Relaxed structures: In0.75Ga0.25As/In0.25Ga0.75As on InP(001)

Each layer is strained to the substrate's lattice, and an alloy is one quasirandom cell.

A superlattice of the two layers (As48Ga22In26), relaxed in r2SCAN:
96
Lattice="8.3226 0 0 0 8.3226 0 0 0 35.1525" pbc="T T T"
In 4.192 0.001 0.77
In 8.286 0.001 0.81
Ga 4.207 4.164 0.818
In 8.296 4.164 0.824
As 2.2 4.173 2.24
As 6.137 4.165 2.309
As 2.099 8.31 2.314
As 6.217 8.321 2.379
In 2.15 2.098 3.84
In 6.178 2.098 3.893
In 2.153 6.223 3.89
In 6.182 6.225 3.904
As 0.015 2.091 5.322
As -0.001 6.234 5.367
As 4.151 2.081 5.536
As 4.177 6.242 5.58
Ga 4.172 0.021 6.92
In 8.302 0.022 6.899
Ga 4.173 4.14 6.914
In 8.302 4.141 6.9
As 2.18 0 8.325
As 2.174 4.159 8.306
As 6.133 0.095 8.407
As 6.142 4.067 8.388
In 2.128 2.091 9.874
Ga 6.176 2.094 9.862
In 2.143 6.229 9.871
In 6.186 6.231 9.87
As 8.217 2.076 11.247
As 0.005 6.249 11.345
As 4.252 2.158 11.407
As 4.162 6.159 11.506
In 4.173 0.023 12.936
In 8.309 0.028 12.878
Ga 4.178 4.135 12.872
In 8.313 4.135 12.861
As 2.191 4.131 14.313
As 6.138 4.154 14.323
As 2.064 0.018 14.464
As 6.258 0.001 14.476
In 2.126 6.188 15.95
In 6.208 6.189 15.948
In 2.127 2.125 15.994
In 6.207 2.128 15.957
As 8.307 2.207 17.479
As 8.315 6.111 17.466
As 4.19 2.083 17.605
As 4.182 6.236 17.59
Ga 4.195 4.161 18.949
Ga 8.286 4.16 18.936
Ga 4.205 8.32 18.946
In 8.286 8.319 18.878
As 2.075 4.161 20.216
As 2.166 8.322 20.271
As 6.169 0.004 20.436
As 6.243 4.156 20.379
In 2.092 2.095 21.793
Ga 6.228 2.091 21.801
In 2.091 6.227 21.791
Ga 6.23 6.231 21.767
As 8.229 2.079 23.248
As 4.273 6.233 23.234
As 8.21 6.243 23.215
As 4.253 2.088 23.269
Ga 4.213 4.178 24.587
Ga 8.265 4.178 24.585
Ga 4.215 8.304 24.592
Ga 8.267 8.305 24.588
As 2.088 4.251 25.857
As 2.079 8.233 25.876
As 6.243 0.001 26.015
As 6.229 4.161 25.997
In 2.098 2.09 27.342
Ga 2.096 6.231 27.319
Ga 6.232 6.232 27.348
Ga 6.23 2.093 27.356
As 4.177 6.25 28.729
As 8.315 6.17 28.664
As 4.27 2.075 28.818
As 8.219 2.159 28.754
Ga 4.209 4.183 30.119
Ga 8.267 4.186 30.113
Ga 4.218 8.305 30.151
In 8.268 8.301 30.192
As 2.075 4.164 31.363
As 2.199 0.001 31.509
As 6.237 4.187 31.569
As 6.123 8.308 31.712
In 2.112 2.132 32.987
Ga 6.202 2.13 33
In 2.114 6.194 32.989
Ga 6.203 6.202 33.027
As 8.226 2.088 34.391
As 8.232 6.238 34.397
As 4.252 2.203 34.496
As 4.248 6.123 34.503
